Relaxed crystal structures

HfRuH3 (Cmcm), relaxed in r2SCAN:
{"group": "Cmcm", "cell": {"a": 3.647, "b": 10.597, "c": 4.462}, "sites": [["Hf", "4c", 0, 0.1255, 0.25], ["Ru", "4c", 0, 0.4141, 0.25], ["H", "4c", 0, 0.9131, 0.25], ["H", "8f", 0, 0.304, 0.5199]]}

TaCrH3 (P4/nmm), relaxed in r2SCAN:
{"group": "P4/nmm", "origin": 2, "cell": {"a": 3.171, "c": 8.379}, "sites": [["Ta", "2c", 0.25, 0.25, 0.1293], ["Cr", "2c", 0.25, 0.25, 0.6094], ["H", "2a", 0.75, 0.25, 0], ["H", "4f", 0.75, 0.25, 0.2624]]}

TaCrH3 (P4/nmm), no spin, relaxed in r2SCAN:
{"group": "P4/nmm", "origin": 2, "cell": {"a": 3.029, "c": 8.038}, "sites": [["Ta", "2c", 0.25, 0.25, 0.1547], ["Cr", "2c", 0.25, 0.25, 0.589], ["H", "2a", 0.75, 0.25, 0], ["H", "4f", 0.75, 0.25, 0.3039]]}

TiTaH3 (P4/nmm), relaxed in r2SCAN:
{"group": "P4/nmm", "origin": 2, "cell": {"a": 3.255, "c": 7.93}, "sites": [["Ti", "2c", 0.25, 0.25, 0.1298], ["Ta", "2c", 0.25, 0.25, 0.6109], ["H", "2a", 0.75, 0.25, 0], ["H", "4f", 0.75, 0.25, 0.2546]]}

TiMoH3 (P4/nmm), relaxed in r2SCAN:
{"group": "P4/nmm", "origin": 2, "cell": {"a": 3.049, "c": 8.59}, "sites": [["Ti", "2c", 0.25, 0.25, 0.136], ["Mo", "2c", 0.25, 0.25, 0.5983], ["H", "2a", 0.75, 0.25, 0], ["H", "4f", 0.75, 0.25, 0.2704]]}

TiTaH3 (Cmmm), relaxed in r2SCAN:
{"group": "Cmmm", "cell": {"a": 5.962, "b": 5.991, "c": 4.754}, "sites": [["Ti", "4g", 0.2429, 0, 0], ["Ta", "4j", 0, 0.2367, 0.5], ["H", "4l", 0, 0.5, 0.2435], ["H", "8m", 0.25, 0.25, 0.2425]]}

TaMoH3 (P4/nmm), relaxed in r2SCAN:
{"group": "P4/nmm", "origin": 2, "cell": {"a": 3.099, "c": 8.637}, "sites": [["Ta", "2c", 0.25, 0.25, 0.1369], ["Mo", "2c", 0.25, 0.25, 0.6018], ["H", "2a", 0.75, 0.25, 0], ["H", "4f", 0.75, 0.25, 0.2737]]}

TiCrH3 (P4/nmm), relaxed in r2SCAN:
{"group": "P4/nmm", "origin": 2, "cell": {"a": 2.991, "c": 8.593}, "sites": [["Ti", "2c", 0.25, 0.25, 0.1359], ["Cr", "2c", 0.25, 0.25, 0.5994], ["H", "2a", 0.75, 0.25, 0], ["H", "4f", 0.75, 0.25, 0.2709]]}

MgIrH3 (P-3m1), relaxed in r2SCAN:
{"group": "P-3m1", "cell": {"a": 4.42, "c": 5.613}, "sites": [["Mg", "2d", "1/3", "2/3", 0.6721], ["Ir", "2d", "1/3", "2/3", 0.1598], ["H", "6i", 0.1623, 0.3246, 0.3252]]}

TiTcH3 (P4/nmm), relaxed in r2SCAN:
{"group": "P4/nmm", "origin": 2, "cell": {"a": 2.948, "c": 8.807}, "sites": [["Ti", "2c", 0.25, 0.25, 0.1348], ["Tc", "2c", 0.25, 0.25, 0.5938], ["H", "2a", 0.75, 0.25, 0], ["H", "4f", 0.75, 0.25, 0.2775]]}
